Relaxed structures: P63/mmc Ho(0001) on P63/mmc Er(0001)

1 cell of Ho(0001) on 1 of Er(0001), with [1-210] along [11-20]; the film is strained by −0.7% and −0.7% in the plane and +0.7% along its normal. The learned potential PET-MAD placed the film on the substrate, for up to three pairs of terminations. DFT then relaxed up to 6 Å on each side of the interface, with the rest of the substrate held and the rest of the film rigid, and the same atoms of each slab alone.

The interface (Er5Ho5), relaxed in r2SCAN+rVV10:
10
Lattice="3.5685 0 0 -1.7842 3.0904 0 0 0 40.32" pbc="T T F"
Er 1.785 1.017 7.243
Er 0 2.058 10.016
Er 1.784 1.03 12.904
Er 0.002 2.063 15.688
Er 1.784 1.036 18.453
Ho 0.002 2.068 21.229
Ho 1.787 1.039 24.011
Ho 0.004 2.071 26.795
Ho 1.791 1.039 29.686
Ho 0.016 2.064 32.46

The strained slab of P63/mmc Ho(0001) alone (Ho5), relaxed in r2SCAN+rVV10:
5
Lattice="3.5685 0 0 -1.7842 3.0904 0 0 0 25.6" pbc="T T F"
Ho -0.03 2.103 7.291
Ho 1.787 1.055 10.013
Ho 0.011 2.083 12.809
Ho 1.798 1.052 15.7
Ho 0.023 2.077 18.474
